Relaxed structures from a DFT study of Se on N's site in Si3N4 (P63/m)

They can include metastable forms and reference structures, such as a clean host or a free molecule. Learned potentials proposed many of the starting structures, and made any amorphous part.

A periodic cell (N95SeSi72, charge +1), relaxed in HSE06:
168
Lattice="0 -13.1593 0 11.3963 -6.5797 0 -3.7988 6.5797 11.6104" pbc="T T T"
N 8.618 -15.34 0.737
Si 5.4 -14.671 0.727
Si 10.02 -14.322 0.728
N 5.237 -12.955 0.741
N 1.368 -11.202 0.711
N 8.974 -11.201 0.73
Si -0.221 -10.514 0.714
Si 7.393 -10.488 0.735
N -0.007 -8.794 0.739
N 4.828 -8.751 0.716
N 7.596 -8.777 0.734
Si 1.589 -8.137 0.709
Si 9.182 -8.107 0.715
Si 6.226 -7.725 0.724
N 1.438 -6.388 0.652
N 8.964 -6.393 0.704
N 5.155 -4.598 0.719
Si 3.597 -3.847 0.685
N 1.011 -2.152 0.722
N 3.801 -2.142 0.702
Si 2.407 -1.124 0.722
Si 1.389 -5.303 1.98
N 10.36 -17.662 2.149
Si 2.24 -11.608 2.143
N 2.411 -8.791 2.098
N 2.753 -4.264 2.123
Si 7.795 -15.841 2.178
N 6.214 -15.144 2.18
N 10.027 -13.374 2.187
N 2.349 -13.33 2.187
Si 5.223 -12.034 2.193
Si 9.802 -11.651 2.178
N 3.845 -11.009 2.187
N 6.595 -10.987 2.187
Si 4.065 -9.306 2.152
N 10.014 -8.538 2.174
N 6.17 -6.779 2.179
Si 8.916 -5.465 2.156
Si 5.969 -5.054 2.179
N -0.014 -4.365 2.162
N 7.568 -4.393 2.178
Si 0.203 -2.639 2.173
N 8.598 -15.339 3.63
Si 5.394 -14.689 3.634
Si 10.006 -14.332 3.629
N 5.252 -12.973 3.637
N 8.979 -11.195 3.63
N 1.429 -10.967 3.626
Si -0.34 -10.592 3.621
Si 7.394 -10.485 3.635
N -0.103 -8.903 3.625
Si 1.579 -8.879 3.629
N 4.808 -8.766 3.631
N 7.584 -8.774 3.631
Si 9.17 -8.104 3.623
Si 6.205 -7.729 3.631
Se 2.016 -6.599 3.63
N 8.955 -6.39 3.619
N 5.118 -4.607 3.631
Si 3.552 -3.857 3.63
N 1.007 -2.153 3.626
N 3.789 -2.154 3.629
Si 2.406 -1.129 3.627
Si 5.222 -12.035 5.082
Si 2.24 -11.609 5.11
N 3.844 -11.009 5.075
N 6.594 -10.988 5.082
Si 4.065 -9.307 5.109
N -1.369 -6.794 5.07
N 6.17 -6.78 5.082
Si 8.916 -5.465 5.08
Si -1.595 -5.071 5.081
Si 5.97 -5.055 5.082
N -0.015 -4.365 5.097
N 7.568 -4.393 5.075
N 2.754 -4.265 5.137
Si 7.795 -2.681 5.083
Si 0.203 -2.639 5.078
N -1.383 -1.961 5.072
N 6.214 -1.984 5.089
N 2.349 -0.172 5.066
N -1.036 2.077 5.093
N 2.412 -8.791 5.159
Si 1.39 -5.302 5.281
N 8.618 -15.339 6.524
N 5.236 -12.954 6.537
N 1.367 -11.202 6.539
N 8.973 -11.202 6.53
Si -0.219 -10.511 6.526
Si 7.39 -10.491 6.537
N -0.006 -8.792 6.511
N 4.829 -8.753 6.546
N 7.594 -8.779 6.531
Si 1.591 -8.136 6.548
Si 9.181 -8.111 6.529
Si -1.376 -7.742 6.529
Si 6.225 -7.727 6.538
N 8.964 -6.396 6.529
N 5.157 -4.599 6.544
N 1.011 -2.152 6.529
Si 5.4 -1.51 6.543
Si 2.407 -1.125 6.532
N 1.439 -6.387 6.61
Si 3.599 -3.848 6.575
N 3.801 -2.143 6.557
Si 5.182 -12.005 7.982
N 3.801 -10.966 7.977
N 6.58 -10.985 7.983
Si 4.013 -9.253 7.995
N 2.428 -8.555 8.002
N -1.399 -6.787 7.974
N 6.187 -6.781 7.988
Si -1.582 -5.063 7.98
Si 6.003 -5.057 7.989
N 0.015 -4.392 7.988
N 2.782 -4.383 8.011
N 7.595 -4.386 7.978
Si 0.217 -2.671 7.982
Si 7.813 -2.674 7.982
N -1.373 -1.984 7.971
N 6.231 -1.973 7.987
N 2.388 -0.194 7.988
Si -2.43 1.148 7.961
Si 2.209 1.525 7.992
N -1.026 2.166 7.97
Si 1.399 -5.428 8.052
Si 7.386 -10.489 9.431
N 0.004 -8.768 9.419
N 4.822 -8.754 9.443
N 7.598 -8.775 9.436
Si 1.597 -8.103 9.45
Si -1.375 -7.731 9.429
Si 6.221 -7.733 9.437
N -2.422 -4.607 9.424
N 5.175 -4.609 9.445
N 1.021 -2.169 9.43
N 3.803 -2.186 9.447
Si -2.207 -1.53 9.418
Si 5.393 -1.519 9.434
Si 2.422 -1.147 9.436
N -2.385 0.194 9.397
N 5.204 0.202 9.426
N 1.37 1.977 9.433
Si -0.211 2.68 9.413
N -2.774 4.407 9.43
N 1.42 -6.379 9.479
Si 3.595 -3.897 9.458
Si -2.403 1.15 10.821
Si 5.166 -12.013 10.873
N 3.795 -10.967 10.883
N 6.574 -10.999 10.877
Si 4.015 -9.256 10.89
N 2.432 -8.558 10.895
N -1.409 -6.774 10.875
N 6.198 -6.789 10.893
Si 1.387 -5.421 10.914
Si -1.588 -5.055 10.87
Si 6.016 -5.065 10.889
N 0.004 -4.385 10.896
N 2.783 -4.399 10.902
N 7.611 -4.391 10.883
Si 0.215 -2.671 10.877
Si 7.814 -2.671 10.879
N -1.373 -1.979 10.866
N 6.228 -1.976 10.883
N 2.386 -0.198 10.886
Si 2.202 1.525 10.885
N -1.021 2.196 10.861

A periodic cell (N95SeSi72, charge -1), relaxed in HSE06:
168
Lattice="0 -13.1593 0 11.3963 -6.5797 0 -3.7988 6.5797 11.6104" pbc="T T T"
N 8.612 -15.317 0.719
Si 5.39 -14.683 0.719
Si 10.028 -14.322 0.708
N 5.161 -12.972 0.706
N 1.362 -11.197 0.72
N 8.978 -11.19 0.738
Si -0.214 -10.48 0.712
Si 7.391 -10.478 0.738
N 0.006 -8.774 0.685
N 4.827 -8.772 0.728
N 7.62 -8.758 0.709
Si 1.588 -8.101 0.698
Si 6.223 -7.725 0.732
N 1.413 -6.381 0.709
N 8.964 -6.34 0.746
N 5.166 -4.56 0.7
Si 3.569 -3.9 0.713
N 1.12 -2.264 0.691
N 3.811 -2.195 0.725
Si 2.438 -1.159 0.719
Si 9.243 -8.06 0.811
N 6.57 -11.095 2.147
N 6.054 -6.725 2.149
Si 0.279 -2.718 2.147
N 10.356 -17.505 2.153
Si 7.801 -15.795 2.175
N 6.224 -15.091 2.18
N 2.386 -13.373 2.173
N 10.025 -13.398 2.16
Si 5.132 -12.039 2.161
Si 9.822 -11.685 2.17
Si 2.184 -11.65 2.179
N 3.778 -10.978 2.165
Si 3.976 -9.266 2.16
N 2.403 -8.556 2.152
N 10.261 -8.362 2.155
Si 1.387 -5.449 2.17
Si 8.942 -5.356 2.179
Si 5.972 -5.003 2.163
N 0.002 -4.419 2.165
N 2.788 -4.429 2.168
N 7.559 -4.338 2.162
N 8.605 -15.305 3.63
Si 5.376 -14.674 3.634
Si 10.03 -14.324 3.628
N 5.165 -12.958 3.632
N 8.967 -11.379 3.63
N 1.398 -11.131 3.627
Si 7.368 -10.744 3.63
Si -0.22 -10.506 3.626
N 0 -8.786 3.626
N 4.707 -8.731 3.627
Se 7.892 -8.668 3.628
Si 1.585 -8.121 3.623
Si 6.007 -7.616 3.627
N 1.422 -6.394 3.625
N 9.012 -6.236 3.627
N 5.157 -4.559 3.628
Si 3.558 -3.889 3.628
N 1.131 -2.341 3.628
N 3.794 -2.183 3.629
Si 2.397 -1.158 3.629
Si -0.827 -0.623 3.627
Si 5.132 -12.04 5.103
Si 2.185 -11.65 5.074
N 6.57 -11.095 5.114
N 3.779 -10.978 5.092
Si 3.977 -9.266 5.093
N 2.404 -8.556 5.094
N -1.371 -6.818 5.097
N 6.054 -6.724 5.106
Si 1.388 -5.448 5.08
Si 8.941 -5.356 5.075
Si -1.575 -5.106 5.089
Si 5.971 -5.003 5.093
N 0.002 -4.419 5.091
N 2.788 -4.428 5.089
N 7.559 -4.338 5.093
Si 0.279 -2.717 5.11
Si 7.8 -2.636 5.084
N 6.223 -1.932 5.088
N -1.135 -1.782 5.1
N 2.386 -0.214 5.085
N -1.04 2.234 5.099
Si 9.244 -8.061 6.444
N 8.609 -15.316 6.54
N 1.364 -11.197 6.532
N 8.978 -11.19 6.522
Si -0.214 -10.482 6.539
Si 7.391 -10.478 6.523
N 4.829 -8.773 6.526
N 7.621 -8.759 6.546
Si 1.588 -8.1 6.544
Si -1.371 -7.743 6.548
Si 6.225 -7.724 6.522
N 1.414 -6.38 6.54
N 8.962 -6.341 6.508
Si 3.569 -3.898 6.545
N 3.81 -2.194 6.535
Si 2.438 -1.159 6.541
N 5.161 -12.972 6.559
N 0.006 -8.774 6.568
N 5.165 -4.56 6.557
N 1.12 -2.264 6.566
Si 5.389 -1.524 6.552
N -1.35 -1.941 7.948
Si 5.174 -12.009 7.994
N 3.797 -10.965 7.987
N 6.58 -10.989 7.976
Si 4.02 -9.254 7.983
N 2.436 -8.548 7.988
N -1.405 -6.78 7.988
N 6.177 -6.774 7.977
Si 1.377 -5.426 7.987
Si -1.59 -5.055 7.981
Si 6.001 -5.047 7.989
N -0.002 -4.387 7.992
N 2.782 -4.417 7.998
N 7.591 -4.377 7.989
Si 0.225 -2.671 7.981
Si 7.807 -2.666 7.989
N 6.229 -1.957 8.004
N 2.387 -0.203 7.987
Si -2.432 1.155 7.97
Si 2.207 1.519 7.979
N -1.026 2.173 7.983
Si 7.382 -10.482 9.426
N 0.002 -8.773 9.441
N 4.828 -8.751 9.431
N 7.604 -8.77 9.422
Si 1.593 -8.099 9.435
Si -1.378 -7.731 9.437
Si 6.228 -7.725 9.424
N 1.405 -6.377 9.434
N -2.429 -4.607 9.431
N 5.17 -4.603 9.445
Si 3.585 -3.903 9.445
N 1.029 -2.178 9.439
N 3.803 -2.19 9.438
Si -2.198 -1.519 9.398
Si 2.423 -1.15 9.44
N -2.4 0.203 9.419
N 5.2 0.208 9.447
N 1.372 1.974 9.425
Si -0.215 2.67 9.429
N -2.774 4.406 9.43
Si 5.397 -1.516 9.467
Si 5.169 -12.002 10.895
N 3.794 -10.956 10.876
N 6.573 -10.983 10.875
Si 4.014 -9.247 10.88
N 2.435 -8.539 10.881
N -1.413 -6.782 10.884
N 6.192 -6.779 10.877
Si 1.375 -5.427 10.883
Si -1.594 -5.059 10.883
Si 6.008 -5.055 10.89
N -0.003 -4.386 10.881
N 2.781 -4.409 10.896
N 7.596 -4.387 10.876
Si 0.217 -2.673 10.881
Si 7.82 -2.671 10.887
N -1.365 -1.966 10.862
N 6.246 -1.941 10.917
N 2.379 -0.196 10.887
Si -2.424 1.15 10.871
Si 2.204 1.531 10.879
N -1.018 2.159 10.872

A periodic cell (N95SeSi72, charge -3), relaxed in HSE06:
168
Lattice="0 -13.1593 0 11.3963 -6.5797 0 -3.7988 6.5797 11.6104" pbc="T T T"
N 8.615 -15.327 0.733
Si 5.39 -14.679 0.737
Si 10.013 -14.298 0.746
N 5.181 -12.969 0.702
N 1.389 -11.179 0.746
N 8.99 -11.177 0.691
Si 7.4 -10.491 0.657
N -0.005 -8.772 0.75
N 7.603 -8.77 0.687
N 4.819 -8.737 0.721
Si 1.589 -8.102 0.731
Si 9.19 -8.097 0.719
Si 6.227 -7.73 0.721
N 1.404 -6.378 0.716
N 8.997 -6.377 0.737
N 5.171 -4.608 0.718
Si 3.586 -3.908 0.724
N 1.018 -2.175 0.722
N 3.796 -2.198 0.723
Si 2.419 -1.153 0.729
Si -0.202 -10.494 0.774
N 6.562 -11.013 2.016
N 10.406 -17.613 2.214
Si 7.814 -15.838 2.192
N 6.223 -15.145 2.184
N 2.361 -13.365 2.173
N 9.981 -13.345 2.193
Si 5.171 -12.025 2.187
Si 2.23 -11.636 2.196
Si 9.79 -11.594 2.186
N 3.805 -10.953 2.157
Si 4.017 -9.248 2.178
N 2.432 -8.541 2.172
N 10.024 -8.53 2.165
N 6.193 -6.775 2.162
Si 1.371 -5.43 2.171
Si 8.978 -5.446 2.2
Si 6.005 -5.056 2.174
N 0.007 -4.382 2.152
N 2.778 -4.419 2.163
N 7.601 -4.395 2.173
Si 0.204 -2.667 2.182
N 8.686 -15.422 3.62
Si 5.356 -14.647 3.636
Si 10.049 -14.321 3.643
N 5.107 -12.958 3.6
N 8.984 -10.989 3.556
Si 7.213 -10.558 3.569
N 0.023 -8.806 3.616
N 7.535 -8.791 3.6
N 4.79 -8.692 3.621
Si 9.137 -8.16 3.625
Si 1.598 -8.102 3.63
Si 6.211 -7.714 3.628
N 1.411 -6.379 3.612
N 8.978 -6.406 3.635
N 5.149 -4.632 3.617
Si 3.564 -3.917 3.629
N 0.998 -2.174 3.636
N 3.769 -2.21 3.609
Si 2.411 -1.15 3.636
N 1.436 -11.179 3.658
Si -0.172 -10.52 3.658
Se 7.625 -13.003 5.084
Si 5.673 -11.777 5.084
Si 9.596 -11.681 5.082
Si 2.366 -11.625 5.086
N 3.946 -10.937 5.085
Si 4.026 -9.244 5.082
N 2.431 -8.543 5.082
N -1.136 -6.802 5.082
N 6.19 -6.761 5.079
Si 1.281 -5.433 5.075
Si 8.97 -5.448 5.085
Si 6.012 -5.031 5.073
N -0.092 -4.401 5.079
N 2.733 -4.423 5.068
N 7.608 -4.378 5.078
Si 0.164 -2.702 5.079
Si 7.795 -2.631 5.08
N 6.103 -2.145 5.079
N -1.402 -1.957 5.081
N 2.378 -0.202 5.08
N -0.986 2.115 5.092
N 8.687 -15.424 6.541
N 1.434 -11.178 6.517
Si -0.174 -10.519 6.528
N 4.789 -8.692 6.544
Si 9.138 -8.161 6.536
Si 1.597 -8.102 6.533
Si -1.348 -7.741 6.523
Si 6.211 -7.715 6.531
N 1.411 -6.38 6.537
N 8.98 -6.406 6.535
N 5.151 -4.633 6.528
Si 3.566 -3.917 6.505
N 0.999 -2.174 6.522
N 3.77 -2.209 6.54
Si 5.357 -1.486 6.522
Si 2.412 -1.149 6.523
N 5.105 -12.956 6.566
N 8.985 -10.989 6.609
Si 7.214 -10.559 6.595
N 0.022 -8.805 6.558
N 7.535 -8.792 6.558
Si 5.168 -12.023 7.98
N 3.8 -10.951 8.017
Si 4.014 -9.247 7.987
N 2.428 -8.543 7.993
N -1.417 -6.765 7.973
N 6.196 -6.777 7.996
Si 1.372 -5.431 7.977
Si 6.008 -5.059 7.971
Si -1.606 -5.014 7.979
N 0.008 -4.382 8.004
N 2.778 -4.42 7.964
N 7.603 -4.397 7.983
Si 0.205 -2.668 7.976
Si 7.816 -2.68 7.968
N -1.372 -1.951 7.995
N 6.228 -1.981 7.973
N 2.359 -0.203 7.986
Si -2.417 1.134 7.97
Si 2.226 1.525 7.979
N -0.99 2.128 7.979
N 6.56 -11.011 8.149
N -0.009 -8.772 9.434
N 4.815 -8.735 9.445
Si 1.586 -8.102 9.436
Si -1.385 -7.718 9.421
Si 6.226 -7.733 9.44
N 1.4 -6.382 9.429
N 5.179 -4.607 9.42
Si 3.592 -3.908 9.394
N 1.018 -2.17 9.434
N 3.8 -2.195 9.417
Si -2.206 -1.521 9.44
Si 5.394 -1.515 9.42
Si 2.422 -1.151 9.427
N -2.392 0.202 9.436
N 1.38 1.979 9.434
Si -0.208 2.668 9.427
N -2.777 4.405 9.429
Si 7.4 -10.493 9.508
N 7.603 -8.772 9.473
N -2.406 -4.597 9.475
N 5.179 0.195 9.465
N 2.789 -4.415 10.825
Si 5.181 -12.008 10.899
N 3.804 -10.96 10.897
Si 4.012 -9.246 10.892
N 2.422 -8.554 10.888
N -1.412 -6.784 10.887
N 6.196 -6.782 10.892
Si 1.387 -5.433 10.88
Si -1.575 -5.057 10.906
Si 6.018 -5.058 10.871
N 0.014 -4.384 10.893
N 7.607 -4.384 10.868
Si 0.219 -2.671 10.886
Si 7.812 -2.669 10.879
N -1.368 -1.967 10.892
N 6.232 -1.965 10.878
N 2.389 -0.199 10.879
Si -2.418 1.152 10.879
Si 2.215 1.525 10.881
N -1.014 2.167 10.88
N 6.586 -10.992 10.952

A periodic cell (N95SeSi72, charge +1), relaxed in DD-r2SCAN (24.8% exact exchange):
168
Lattice="0 -13.1054 0 11.3496 -6.5527 0 -3.7832 6.5527 11.5686" pbc="T T T"
N 1.433 -6.36 0.649
N 8.581 -15.279 0.735
Si 5.377 -14.609 0.724
Si 9.977 -14.267 0.725
N 5.216 -12.9 0.738
N 1.365 -11.158 0.709
N 8.94 -11.157 0.728
Si -0.217 -10.472 0.712
Si 7.366 -10.446 0.732
N -0.007 -8.759 0.735
N 4.806 -8.718 0.713
N 7.565 -8.741 0.731
Si 1.582 -8.103 0.706
Si 9.143 -8.072 0.713
Si 6.198 -7.697 0.721
N 8.928 -6.365 0.702
N 5.137 -4.581 0.716
Si 3.586 -3.833 0.682
N 1.005 -2.146 0.719
N 3.786 -2.134 0.698
Si 2.395 -1.123 0.718
Si 1.387 -5.277 1.97
N 10.32 -17.588 2.142
Si 2.231 -11.566 2.136
Si 4.044 -9.269 2.144
N 2.398 -8.755 2.091
Si 8.882 -5.441 2.148
N 2.745 -4.245 2.115
Si 7.76 -15.777 2.17
N 6.187 -15.081 2.172
N 2.34 -13.28 2.179
N 9.986 -13.322 2.179
Si 5.202 -11.983 2.185
Si 9.763 -11.606 2.17
N 3.828 -10.965 2.178
N 6.57 -10.941 2.179
N 9.97 -8.503 2.166
N 6.144 -6.755 2.171
Si 5.946 -5.037 2.171
N 7.537 -4.376 2.17
N -0.014 -4.348 2.154
Si 0.198 -2.627 2.165
N 8.56 -15.278 3.617
Si 5.371 -14.625 3.621
Si 9.963 -14.277 3.616
N 5.23 -12.917 3.624
N 8.945 -11.15 3.617
N 1.424 -10.932 3.612
Si -0.332 -10.551 3.608
Si 7.367 -10.443 3.621
N -0.102 -8.867 3.612
Si 1.572 -8.831 3.615
N 4.785 -8.733 3.617
N 7.552 -8.739 3.618
Si 9.131 -8.069 3.61
Si 6.176 -7.701 3.617
Se 1.999 -6.565 3.617
N 8.919 -6.361 3.606
N 5.1 -4.589 3.618
Si 3.541 -3.839 3.617
N 1.001 -2.146 3.612
N 3.774 -2.144 3.616
Si 2.394 -1.127 3.614
N 2.34 -0.176 5.048
Si 5.202 -11.984 5.064
Si 2.231 -11.567 5.09
N 3.828 -10.965 5.057
N 6.569 -10.942 5.064
Si 4.044 -9.27 5.09
N 2.398 -8.755 5.14
N -1.364 -6.769 5.052
N 6.144 -6.756 5.064
Si 8.882 -5.44 5.061
Si -1.587 -5.053 5.063
Si 5.946 -5.038 5.064
N 7.538 -4.375 5.056
N -0.014 -4.348 5.079
N 2.745 -4.245 5.118
Si 7.76 -2.67 5.065
Si 0.198 -2.628 5.06
N -1.381 -1.952 5.053
N 6.187 -1.975 5.07
N -1.03 2.071 5.074
Si 1.387 -5.276 5.264
N 8.58 -15.278 6.5
N 5.214 -12.899 6.513
N 1.364 -11.158 6.515
N 8.939 -11.157 6.506
Si -0.216 -10.469 6.502
Si 7.363 -10.449 6.513
N -0.006 -8.757 6.488
N 4.806 -8.72 6.522
N 7.563 -8.744 6.507
Si 1.583 -8.101 6.525
Si 9.142 -8.075 6.505
Si -1.372 -7.713 6.506
Si 6.197 -7.698 6.514
N 8.928 -6.367 6.505
N 5.138 -4.582 6.52
N 1.005 -2.146 6.505
N 3.786 -2.135 6.534
Si 5.377 -1.502 6.519
Si 2.396 -1.124 6.509
N 1.434 -6.358 6.586
Si 3.588 -3.833 6.552
N 3.785 -10.922 7.948
N -1.393 -6.762 7.945
N 7.564 -4.369 7.949
N -1.37 -1.976 7.941
Si -2.419 1.145 7.932
N -1.019 2.157 7.941
Si 5.162 -11.954 7.953
N 6.555 -10.939 7.954
Si 3.994 -9.215 7.966
N 2.416 -8.52 7.974
N 6.161 -6.756 7.959
Si 1.395 -5.404 8.024
Si -1.574 -5.046 7.951
Si 5.979 -5.04 7.96
N 0.015 -4.374 7.959
N 2.772 -4.364 7.982
Si 0.213 -2.66 7.952
Si 7.778 -2.663 7.953
N 6.203 -1.965 7.958
N 2.378 -0.196 7.959
Si 2.201 1.515 7.963
Si 7.358 -10.447 9.396
N 0.004 -8.733 9.385
N 4.8 -8.721 9.409
N 7.566 -8.74 9.401
Si 1.589 -8.068 9.416
Si -1.371 -7.702 9.395
Si 6.193 -7.704 9.403
N 1.414 -6.351 9.445
N -2.41 -4.59 9.39
N 5.156 -4.592 9.411
Si 3.583 -3.882 9.424
N 1.015 -2.162 9.396
N 3.787 -2.178 9.413
Si -2.199 -1.522 9.384
Si 5.37 -1.511 9.399
Si 2.411 -1.146 9.402
N -2.375 0.195 9.362
N 5.183 0.203 9.392
N 1.367 1.967 9.399
Si -0.207 2.668 9.379
N -2.765 4.387 9.395
Si 5.147 -11.963 10.834
N 6.55 -10.954 10.838
N 3.78 -10.923 10.844
N -1.403 -6.75 10.835
Si -1.581 -5.038 10.831
Si 5.992 -5.047 10.849
N 7.58 -4.374 10.843
Si 0.211 -2.661 10.837
Si 7.779 -2.66 10.839
N -1.37 -1.971 10.826
N 6.2 -1.967 10.843
N 2.376 -0.201 10.847
Si -2.391 1.147 10.781
Si 2.194 1.515 10.845
N -1.015 2.188 10.822
Si 3.995 -9.218 10.851
N 2.42 -8.522 10.856
N 6.173 -6.764 10.853
Si 1.384 -5.397 10.875
N 0.004 -4.368 10.857
N 2.774 -4.38 10.862

A periodic cell (N95SeSi72, charge -1), relaxed in DD-r2SCAN (24.8% exact exchange):
168
Lattice="0 -13.1054 0 11.3496 -6.5527 0 -3.7832 6.5527 11.5686" pbc="T T T"
N 8.575 -15.258 0.716
Si 5.367 -14.623 0.717
Si 9.986 -14.267 0.706
N 5.14 -12.919 0.703
N 1.359 -11.156 0.719
N 8.944 -11.148 0.736
Si -0.211 -10.44 0.711
Si 7.364 -10.439 0.734
N 0.006 -8.74 0.683
N 4.805 -8.741 0.726
N 7.589 -8.726 0.707
Si 1.581 -8.068 0.695
Si 6.196 -7.699 0.729
N 1.408 -6.355 0.707
N 8.929 -6.314 0.744
N 5.148 -4.546 0.697
Si 3.56 -3.888 0.711
N 1.112 -2.257 0.69
N 3.796 -2.189 0.723
Si 2.427 -1.159 0.718
Si 9.205 -8.028 0.808
N 10.315 -17.431 2.146
N 6.547 -11.054 2.139
N 2.392 -8.523 2.144
N 10.215 -8.334 2.148
N 6.029 -6.702 2.141
Si 0.277 -2.71 2.141
Si 7.768 -15.732 2.168
N 6.197 -15.031 2.172
N 2.379 -13.323 2.166
N 9.985 -13.347 2.152
Si 5.112 -11.991 2.153
Si 2.176 -11.608 2.172
Si 9.784 -11.642 2.163
N 3.763 -10.936 2.158
Si 3.957 -9.231 2.152
Si 1.386 -5.428 2.163
Si 8.907 -5.334 2.172
Si 5.95 -4.987 2.155
N 0.004 -4.405 2.158
N 2.78 -4.412 2.16
N 7.529 -4.322 2.155
N 8.568 -15.245 3.617
Si 5.354 -14.614 3.621
Si 9.988 -14.269 3.616
N 5.144 -12.906 3.619
N 8.934 -11.335 3.617
N 1.394 -11.089 3.614
Si 7.341 -10.71 3.618
Si -0.215 -10.464 3.613
N 0.001 -8.751 3.614
N 4.683 -8.698 3.614
Se 7.845 -8.641 3.616
Si 1.579 -8.088 3.61
Si 5.975 -7.586 3.614
N 1.418 -6.367 3.613
N 8.977 -6.208 3.614
N 5.14 -4.545 3.615
Si 3.549 -3.877 3.615
N 1.125 -2.335 3.615
N 3.781 -2.178 3.617
Si 2.388 -1.16 3.616
Si -0.834 -0.628 3.615
Si 5.113 -11.992 5.085
Si 2.177 -11.608 5.056
N 6.547 -11.054 5.097
N 3.764 -10.936 5.074
Si 3.958 -9.231 5.075
N 2.392 -8.523 5.076
N -1.365 -6.795 5.079
N 6.029 -6.701 5.088
Si 1.386 -5.427 5.062
Si 8.907 -5.334 5.057
Si -1.565 -5.089 5.071
Si 5.949 -4.987 5.076
N 0.004 -4.404 5.073
N 2.78 -4.411 5.071
N 7.529 -4.322 5.075
Si 0.277 -2.71 5.091
Si 7.766 -2.626 5.066
N 6.196 -1.925 5.07
N -1.134 -1.782 5.082
N 2.379 -0.218 5.067
N -1.034 2.226 5.08
Si 9.205 -8.029 6.422
N 8.573 -15.257 6.517
N 5.14 -12.919 6.536
N 1.36 -11.156 6.508
N 8.944 -11.148 6.5
Si -0.21 -10.442 6.515
Si 7.364 -10.439 6.501
N 0.006 -8.741 6.544
N 4.807 -8.741 6.502
N 7.589 -8.726 6.523
Si 1.581 -8.067 6.521
Si -1.366 -7.715 6.524
Si 6.197 -7.698 6.499
N 1.41 -6.354 6.517
N 8.928 -6.315 6.485
N 5.148 -4.545 6.533
Si 3.56 -3.886 6.521
N 1.112 -2.257 6.542
N 3.795 -2.188 6.512
Si 5.367 -1.517 6.529
Si 2.427 -1.159 6.516
N 6.555 -10.946 7.948
N 6.153 -6.751 7.949
N -1.345 -1.935 7.92
Si -2.419 1.15 7.941
Si 2.199 1.507 7.95
Si 5.155 -11.96 7.966
N 3.782 -10.923 7.958
Si 4.001 -9.219 7.954
N 2.424 -8.515 7.959
N -1.398 -6.757 7.96
Si 1.374 -5.404 7.958
Si -1.582 -5.04 7.954
Si 5.978 -5.032 7.96
N -0.001 -4.372 7.963
N 2.774 -4.4 7.969
N 7.561 -4.362 7.96
Si 0.223 -2.663 7.952
Si 7.773 -2.657 7.961
N 6.202 -1.951 7.976
N 2.378 -0.208 7.958
N -1.019 2.163 7.955
Si 7.355 -10.443 9.393
N 0.002 -8.74 9.407
N 4.806 -8.719 9.397
N 7.573 -8.737 9.388
Si 1.586 -8.066 9.401
Si -1.373 -7.704 9.404
Si 6.201 -7.699 9.39
N 1.4 -6.351 9.4
N -2.416 -4.592 9.398
N 5.152 -4.588 9.411
Si 3.574 -3.891 9.411
N 1.023 -2.173 9.405
N 3.788 -2.184 9.404
Si -2.189 -1.513 9.364
Si 5.374 -1.51 9.433
Si 2.412 -1.15 9.405
N -2.39 0.202 9.386
N 5.179 0.206 9.414
N 1.369 1.962 9.391
Si -0.211 2.656 9.395
N -2.764 4.384 9.397
N 3.78 -10.914 10.837
N 6.549 -10.939 10.837
Si 3.996 -9.211 10.841
N 2.423 -8.506 10.842
N -1.406 -6.759 10.846
N 6.168 -6.757 10.838
Si 1.371 -5.405 10.844
Si -1.586 -5.044 10.845
N -0.003 -4.371 10.842
N 7.566 -4.372 10.837
Si 0.214 -2.665 10.842
Si 7.787 -2.663 10.849
N -1.361 -1.96 10.823
N 2.37 -0.2 10.848
Si -2.412 1.145 10.832
Si 2.197 1.519 10.84
N -1.011 2.149 10.833
Si 5.15 -11.954 10.857
Si 5.985 -5.039 10.85
N 2.772 -4.393 10.856
N 6.219 -1.935 10.878
